Relaxed structures: GaAs0.5Sb0.5/In0.25Al0.75As on In0.0625Ga0.9375As(001)

Each layer is strained to the substrate's lattice, and an alloy is one quasirandom cell.

Bulk GaAs0.5Sb0.5, strained in its (001) plane (8 As, 16 Ga and 8 Sb atoms), relaxed in r2SCAN+rVV10:
32
Lattice="8.0299 0 0 0 8.0299 0 0 0 12.0996" pbc="T T T"
Ga 7.925 3.909 0.752
Ga 8.024 0.09 0.86
Ga 4.135 4.018 0.865
Ga 4.012 0.004 0.971
As 1.969 0.039 2.325
As 6.053 0.027 2.322
Sb 1.98 3.993 2.31
As 6.068 3.981 2.324
Ga 6.116 6.023 3.685
Ga 6.031 1.999 3.782
Ga 1.899 6.131 3.782
Ga 2.007 1.915 3.876
As 4.048 1.962 5.238
As 8.003 1.977 5.241
As 7.99 6.061 5.237
Sb 4.038 6.049 5.251
Ga 8.025 4.018 6.591
Ga 7.941 0.006 6.703
Ga 4.012 3.895 6.696
Ga 4.121 0.104 6.808
Sb 1.983 0.035 8.28
As 6.065 0.048 8.259
Sb 1.97 3.971 8.268
Sb 6.053 3.986 8.263
Ga 6.024 6.138 9.711
Ga 6.121 1.908 9.831
Ga 2.015 6.014 9.832
Ga 1.892 2.006 9.952
Sb 4.044 1.976 11.399
As 7.982 1.964 11.402
Sb 7.994 6.048 11.382
Sb 4.059 6.06 11.395

A superlattice of the two layers (17 Al, 38 As, 24 Ga, 7 In and 10 Sb atoms), relaxed in r2SCAN:
96
Lattice="8.0299 0 0 0 8.0299 0 0 0 35.7274" pbc="T T T"
Ga 7.992 0.026 0.849
Ga 7.924 3.983 0.789
Ga 4.046 0.004 0.891
Ga 4.128 4.015 0.866
As 1.987 0.026 2.265
As 6.038 0.016 2.326
Sb 1.986 4.001 2.322
As 6.054 3.995 2.343
Ga 6.087 6.026 3.709
Ga 2.005 1.897 3.847
Ga 6.033 1.998 3.778
Ga 1.916 6.145 3.775
As 4.043 1.954 5.234
As 8.01 1.97 5.235
As 7.995 6.065 5.227
Sb 4.026 6.051 5.284
Ga 0 4.019 6.591
Ga 7.955 0.004 6.704
Ga 4.008 3.882 6.709
Ga 4.122 0.11 6.828
Sb 1.983 0.038 8.299
As 6.078 0.05 8.265
Sb 1.966 3.968 8.285
Sb 6.057 3.985 8.274
Ga 6.029 6.145 9.725
Ga 6.126 1.903 9.849
Ga 2.015 6.016 9.85
Ga 1.886 2.003 9.975
Sb 4.043 1.961 11.415
As 7.982 1.953 11.434
Sb 7.996 6.05 11.411
Sb 4.061 6.078 11.412
Ga 7.924 3.903 12.877
Ga 0.004 0.085 13.013
Ga 4.143 4.018 12.952
Ga 4.004 0.007 13.122
Sb 2.001 3.988 14.403
As 6.051 3.975 14.431
As 1.97 0.041 14.513
As 6.055 0.03 14.471
Ga 6.106 6.005 15.807
Ga 6.016 2.015 15.923
Ga 1.91 6.084 15.926
Ga 2.031 1.964 16.034
As 4.065 1.993 17.441
As 7.998 2.089 17.353
As 7.98 5.937 17.351
Sb 4.054 6.034 17.399
In 7.958 0.002 18.887
Al 4.055 3.922 18.943
Al 7.984 4.006 18.858
Al 4.085 0.09 18.971
As 1.982 3.995 20.224
As 2.083 0.018 20.316
As 6.042 3.991 20.417
As 5.946 0.026 20.546
In 1.993 2.03 21.924
Al 6.027 2.035 21.943
In 2.021 5.999 21.883
Al 6.01 5.998 21.874
As 4.127 6.009 23.412
As 7.921 6.019 23.395
As 4.104 2.021 23.453
As 7.932 2.013 23.472
Al 4.054 4.032 24.834
Al 7.983 4.042 24.846
Al 4.058 8.014 24.831
Al 7.984 8.006 24.842
As 2.016 4.117 26.174
As 2.01 7.932 26.193
As 6.004 4.019 26.303
As 6.017 8.029 26.321
In 2.03 2.022 27.723
Al 6.003 2.022 27.723
Al 2.027 6.01 27.716
Al 6.006 6.012 27.725
As 8.022 5.926 29.097
As 7.92 2.107 29.192
As 4.028 6.022 29.18
As 4.129 2.008 29.279
Al 4.061 8.006 30.648
Al 4.061 4.04 30.654
Al 7.974 4.041 30.657
In 7.98 8.007 30.66
As 2.003 4.027 31.964
As 2.111 8.022 32.068
As 6.014 4.042 32.181
As 5.912 8.009 32.245
In 2.041 2.041 33.635
Al 5.992 2.012 33.611
In 2.023 5.993 33.665
Al 6.004 6.024 33.663
As 7.922 1.991 35.101
As 4.128 2.015 35.189
As 4.12 6.02 35.206
As 7.925 6.033 35.166
